Relaxed surfaces of ZnAl2Se4 (I-4)

Miller indices refer to the conventional cell with roughly a = 5.5 Å, c = 10.8 Å. A slab's termination, or an adsorbate's site, needn't be the most stable one. Unless it was free, the lattice is the bulk crystal's, which may come from another functional.

A (102) slab (12 Al, 24 Se and 6 Zn atoms), relaxed in r2SCAN+rVV10 with the first 14 atoms held:
42
Lattice="5.5349 0 0 0 15.5026 0 0 0 23.8085" pbc="T T F"
Se 4.076 5.621 10.845
Al 0 3.722 10.917
Zn 0 7.598 10.917
Se 4.174 9.645 10.92
Se 4.227 13.34 10.877
Al 0 15.349 10.917
Se 4.128 1.786 11.026
Se 1.459 3.613 12.814
Se 1.308 11.397 12.782
Al 2.767 5.622 12.855
Al 2.767 9.498 12.855
Zn 2.767 13.373 12.855
Se 1.407 15.42 12.858
Se 1.361 7.561 12.964
Se 4.48 5.769 6.339
Se 3.976 1.96 6.792
Se 3.99 13.524 6.875
Se 4.09 9.562 6.986
Al 5.129 3.786 7.423
Al 5.281 7.586 7.448
Zn 5.215 11.726 7.596
Zn 2.846 1.759 8.875
Al 2.843 13.541 8.889
Se 1.286 15.372 8.886
Se 1.372 3.902 8.986
Se 1.527 7.51 8.962
Al 2.739 9.604 9.002
Se 1.418 11.542 9.192
Se 4.169 1.656 14.632
Se 4.214 9.355 14.732
Zn 5.499 3.67 14.762
Se 4.223 5.748 14.776
Al 0.038 15.126 14.818
Al 0.057 11.386 14.894
Se 4.087 13.296 14.934
Al 2.397 1.627 16.124
Al 2.512 5.706 16.391
Zn 2.39 9.431 16.364
Se 1.377 3.65 16.848
Se 1.337 15.243 16.797
Se 1.198 11.356 16.887
Se 1.664 7.445 17.492

A (100) slab (12 Al, 24 Se and 6 Zn atoms), relaxed in r2SCAN+rVV10 with the first 18 atoms held:
42
Lattice="5.5349 0 0 0 10.8531 0 0 0 30.6956" pbc="T T F"
Se 4.174 1.435 12.505
Se 1.308 3.991 12.558
Se 1.459 9.418 12.603
Se 4.128 6.862 12.656
Zn 0 0 13.964
Al 2.767 2.713 13.964
Al 0 5.427 13.964
Se 1.407 6.862 15.272
Se 4.076 9.418 15.325
Se 1.361 1.435 15.423
Se 4.227 3.991 15.371
Al 2.767 0 16.732
Zn 2.767 5.427 16.732
Al 0 8.14 16.732
Se 4.174 1.435 18.04
Se 1.308 3.991 18.092
Se 1.459 9.418 18.138
Se 4.128 6.862 18.191
Se 4.078 1.267 6.814
Se 1.422 4.127 6.935
Al 2.805 2.64 8.15
Zn 5.204 0.465 8.654
Al 0.367 4.967 8.756
Se 1.399 6.879 9.7
Se 4.11 3.953 9.822
Se 4.083 9.422 9.762
Se 1.456 1.481 9.865
Zn 2.778 5.455 11.211
Al 5.525 8.154 11.192
Al 2.761 10.843 11.187
Zn 5.524 0.029 19.485
Al 2.778 2.728 19.504
Al 0.006 5.417 19.509
Se 1.311 6.907 20.831
Se 4.219 3.995 20.934
Se 4.193 9.38 20.874
Se 1.369 1.452 20.996
Al 2.401 10.393 21.939
Zn 3.098 5.891 22.042
Al 5.497 8.066 22.546
Se 1.345 9.554 23.761
Se 4.224 6.694 23.882
